Relaxed structures: R-3m BaNiF6(10-10) on P21/c TaON(100)

1 cell of BaNiF6(10-10) on 2 of TaON(100), with [0001] along [011]; the film is strained by +4.8% and −0.8% in the plane and −0.8% along its normal. The learned potential PET-MAD placed the film on the substrate, for up to three pairs of terminations. DFT then relaxed up to 6 Å on each side of the interface, with the rest of the substrate held and the rest of the film rigid, and the same atoms of each slab alone.

The interface (9 Ba, 54 F, 32 N, 9 Ni, 32 O and 32 Ta atoms), relaxed in r2SCAN+rVV10:
168
Lattice="5.0313 5.1739 0 -5.0313 5.1739 0 0 0 53.76" pbc="T T F"
O 1.349 2.797 7.225
O -3.862 5.383 7.226
O 1.169 5.383 7.226
O 1.348 7.971 7.225
Ta 0.358 3.987 8.371
Ta -2.874 6.575 8.368
Ta 2.157 6.575 8.368
Ta 0.358 9.161 8.371
N -1.252 2.757 8.961
N -1.264 5.346 8.959
N 3.767 5.346 8.959
N -1.252 7.931 8.961
N 1.22 2.645 9.714
N -3.737 5.233 9.713
N 1.295 5.233 9.713
N 1.22 7.819 9.714
Ta -0.277 1.399 10.328
Ta -2.238 3.986 10.326
Ta 2.793 3.986 10.326
Ta -0.277 6.573 10.328
O -1.636 2.288 11.454
O -0.88 4.875 11.452
O 4.152 4.875 11.452
O -1.636 7.462 11.454
O 0.858 1.373 12.106
O -3.372 3.96 12.105
O 1.659 3.96 12.105
O 0.857 6.547 12.106
Ta 0.225 4.829 13.21
Ta -2.74 7.416 13.21
Ta 2.291 7.416 13.21
Ta 0.225 10.003 13.21
N -1.226 3.582 13.941
N -1.29 6.169 13.941
N 3.742 6.169 13.941
N -1.226 8.756 13.941
N 1.226 3.473 14.5
N -3.742 6.06 14.5
N 1.29 6.06 14.5
N 1.226 8.647 14.5
Ta -0.225 2.226 15.232
Ta -2.291 4.813 15.232
Ta 2.74 4.813 15.232
Ta -0.225 7.4 15.232
O -1.652 3.083 16.356
O -0.864 5.67 16.356
O 4.168 5.67 16.356
O -1.652 8.257 16.356
O 0.864 2.208 16.974
O -3.379 4.795 16.974
O 1.652 4.795 16.974
O 0.864 7.382 16.974
Ta 0.225 0.478 18.098
Ta -2.74 3.065 18.098
Ta 2.291 3.065 18.098
Ta 0.225 5.652 18.098
N -1.29 1.818 18.829
N -1.226 4.405 18.829
N 3.805 4.405 18.829
N -1.29 6.992 18.829
N 1.29 1.709 19.388
N -3.805 4.296 19.388
N 1.226 4.296 19.388
N 1.29 6.883 19.388
Ta -0.225 3.049 20.12
Ta -2.291 5.636 20.12
Ta 2.74 5.636 20.12
Ta -0.225 8.223 20.12
O -0.85 1.317 21.224
O -1.657 3.909 21.227
O 3.382 3.908 21.242
O -0.868 6.501 21.242
O 0.895 3.017 21.866
O -3.397 5.592 21.855
O 1.65 5.611 21.881
O 0.862 8.187 21.875
Ta 0.273 1.301 22.987
Ta -2.782 3.889 22.984
Ta 2.285 3.883 23.005
Ta 0.239 6.48 22.999
N -1.299 2.631 23.577
N -1.256 5.239 23.624
N 3.84 5.23 23.647
N -1.275 7.829 23.71
N 1.288 2.529 24.333
N -3.784 5.113 24.336
N 1.212 5.111 24.331
N 1.29 7.697 24.356
Ta -0.352 3.873 24.922
Ta 2.845 6.481 24.952
Ta -2.174 6.464 25.056
Ta -0.302 9.103 25.073
O -1.111 2.38 26.062
O 3.377 4.884 26.058
O -1.299 4.976 26.104
O -0.993 7.532 26.151
F -3.432 6.615 26.767
F 0.804 9.299 26.969
F -0.598 0.731 28.144
Ni -3.923 5.568 28.257
F -2.202 5.232 28.564
Ba -1.452 8.386 28.561
F 2.184 7.129 28.947
F 1.258 1.908 29.22
F 1.55 4.675 29.379
F -4.345 4.505 29.66
F -0.083 6.425 29.767
Ba -0.95 3.575 30.302
Ni 1.577 6.2 30.319
F 3.271 5.931 30.846
F -1.782 7.955 31.097
F 1.578 7.71 31.253
F 0.921 5.279 31.704
F -2.435 5.513 31.731
F 0.848 2.085 31.789
Ni -2.548 7.135 32.476
Ba 0.002 9.734 32.484
F -0.937 3.561 33.12
F 2.398 3.591 33.168
F -0.927 6.99 33.186
F 3.41 6.345 33.84
F 1.702 8.119 33.821
F -3.323 6.375 33.888
Ni -1.709 2.812 34.542
Ba 0.81 5.4 34.542
F -1.794 4.453 35.245
F -0.098 9.597 35.196
F -0.088 2.678 35.263
F 2.54 3.807 35.898
F -0.782 7.208 35.916
F 2.547 7.237 35.965
Ba -3.383 6.262 36.619
Ni -0.871 8.848 36.619
F 0.741 5.285 37.273
F 4.076 5.315 37.321
F 0.75 8.714 37.339
F 0.056 2.896 37.993
F -1.653 4.669 37.974
F -1.646 8.1 38.041
Ni -0.032 4.537 38.695
Ba 2.487 7.124 38.695
F -3.452 6.147 39.349
F 1.589 4.403 39.416
F -0.117 6.178 39.398
F -0.807 3.788 40.118
F 4.217 5.532 40.051
F 0.895 8.932 40.07
Ni -4.23 5.399 40.77
Ba -1.716 7.966 40.772
F 0.692 1.861 41.477
F -2.618 5.281 41.514
F 2.495 7.113 41.532
F 0.099 6.419 42.124
F 1.873 4.695 42.189
F 0.012 9.811 42.178
Ba -0.789 3.758 42.872
Ni 1.683 6.309 42.917
F -1.915 7.734 43.515
F 3.261 6.223 43.739
F 1.521 7.92 43.672
F 0.723 1.96 44.311
F -2.515 5.332 44.35
F 0.882 5.522 44.273
Ba -0.185 9.579 44.807
Ni -2.648 7.014 45.009
F 2.279 3.48 45.648
F -1.028 6.947 45.691
F -3.395 6.292 46.429

The strained slab of R-3m BaNiF6(10-10) alone (9 Ba, 54 F and 9 Ni atoms), relaxed in r2SCAN+rVV10:
72
Lattice="5.0313 5.1739 0 -5.0313 5.1739 0 0 0 33.6" pbc="T T F"
F -3.344 6.277 7.067
F 4.335 5.565 7.773
F 1.038 9.06 7.803
Ni -4.108 5.516 8.461
Ba -1.539 8.126 8.615
F 0.783 2.017 9.141
F -2.45 5.42 9.169
F 2.411 7.019 9.182
F 0.036 6.313 9.715
F 1.786 4.614 9.756
F 0.178 9.937 9.932
Ba -0.937 3.607 10.549
Ni 1.619 6.218 10.524
F -1.756 7.881 11.244
F 3.204 6.111 11.314
F 1.431 7.819 11.272
F 0.882 2.074 11.932
F 0.81 5.397 11.9
F -2.426 5.492 11.964
Ba -0.017 9.731 12.634
Ni -2.535 7.126 12.658
F -0.928 3.563 13.305
F 2.407 3.593 13.353
F -0.919 6.992 13.371
F 3.419 6.348 14.025
F 1.71 8.121 14.006
F -3.315 6.378 14.073
Ni -1.701 2.814 14.727
Ba 0.818 5.402 14.727
F -0.08 2.681 15.448
F -1.786 4.456 15.43
F -0.09 9.599 15.381
F 2.549 3.809 16.082
F -0.774 7.21 16.101
F 2.555 7.24 16.149
Ba -3.375 6.264 16.804
Ni -0.862 8.851 16.804
F 0.749 5.288 17.458
F 4.084 5.318 17.506
F 0.759 8.717 17.524
F 0.064 2.899 18.178
F -1.644 4.672 18.159
F -1.638 8.102 18.226
Ni -0.024 4.539 18.88
Ba 2.495 7.127 18.88
F -3.444 6.15 19.534
F 1.597 4.405 19.601
F -0.109 6.18 19.583
F 4.226 5.534 20.236
F -0.799 3.791 20.303
F 0.903 8.935 20.255
Ni -4.222 5.402 20.955
Ba -1.707 7.968 20.957
F 0.7 1.863 21.662
F -2.61 5.284 21.699
F 2.504 7.116 21.717
F 0.107 6.422 22.309
F 1.882 4.698 22.374
F 0.02 9.813 22.363
Ba -0.781 3.76 23.057
Ni 1.692 6.312 23.102
F -1.907 7.737 23.7
F 3.27 6.226 23.924
F 1.53 7.922 23.857
F 0.731 1.962 24.496
F -2.507 5.334 24.535
F 0.89 5.525 24.458
Ba -0.176 9.582 24.992
Ni -2.64 7.017 25.194
F 2.288 3.483 25.833
F -1.02 6.95 25.876
F -3.386 6.294 26.614
